Relaxed point defects in Zr2ScN (P63/mmc)

Each is one defect in a periodic cell, named by the atoms that it adds and removes. Nearby atoms may have rearranged, and its site needn't be the most stable one. Unless it was free, the lattice is the bulk crystal's, which may come from another functional.

One N vacancy (N17Sc18Zr36, net moment 8.5 μB), relaxed in r2SCAN:
71
Lattice="-9.8454 0 0 4.9227 -8.5264 0 0 0 15.8241" pbc="T T T"
N -3.275 -5.672 0
N 0 -5.684 0.036
N 3.275 -5.672 0
N -1.648 -2.855 0
N 1.648 -2.855 0
N -6.549 0 0
N -3.296 0 0
Zr -4.923 -4.739 1.208
Zr -6.565 -1.894 1.208
Zr -3.28 -1.894 1.208
Zr -3.244 -7.557 1.304
Zr 0 -7.586 1.309
Zr 3.244 -7.557 1.304
Zr -1.647 -4.733 1.309
Zr 1.647 -4.733 1.309
Zr 0 -1.939 1.304
Sc -1.642 -6.632 3.944
Sc 1.642 -6.632 3.944
Sc 0 -3.788 3.944
Sc -4.923 -6.635 3.954
Sc -6.569 -3.793 3.954
Sc -3.276 -3.793 3.954
Sc -8.207 -0.946 3.954
Sc -4.923 -0.941 3.954
Sc -1.638 -0.946 3.954
Zr -3.287 -7.582 6.622
Zr 0 -7.588 6.614
Zr 3.287 -7.582 6.622
Zr -1.649 -4.732 6.614
Zr 1.649 -4.732 6.614
Zr 0 -1.889 6.622
Zr -4.923 -4.733 6.677
Zr -6.56 -1.897 6.677
Zr -3.285 -1.897 6.677
N -3.284 -5.688 7.912
N 0 -5.684 7.891
N 3.284 -5.688 7.912
N -4.923 -2.842 7.933
N -1.639 -2.838 7.912
N 1.639 -2.838 7.912
N -6.568 0 7.912
N -3.277 0 7.912
N 0 0 7.912
Zr -1.638 -6.63 9.147
Zr 1.638 -6.63 9.147
Zr 0 -3.793 9.147
Zr -4.923 -6.638 9.202
Zr -6.571 -3.794 9.21
Zr -3.274 -3.794 9.21
Zr -8.21 -0.944 9.202
Zr -4.923 -0.938 9.21
Zr -1.636 -0.944 9.202
Sc -3.284 -7.581 11.87
Sc 0 -7.585 11.87
Sc 3.284 -7.581 11.87
Sc -4.923 -4.738 11.88
Sc -1.646 -4.734 11.87
Sc 1.646 -4.734 11.87
Sc -6.565 -1.894 11.88
Sc -3.281 -1.894 11.88
Sc 0 -1.892 11.87
Zr -4.923 -6.587 14.521
Zr -6.57 -3.793 14.515
Zr -3.276 -3.793 14.515
Zr -8.166 -0.969 14.521
Zr -1.679 -0.969 14.521
Zr -4.923 -0.941 14.515
Zr -1.643 -6.633 14.616
Zr 1.643 -6.633 14.616
Zr 0 -3.787 14.616
N -4.923 -2.842 15.788
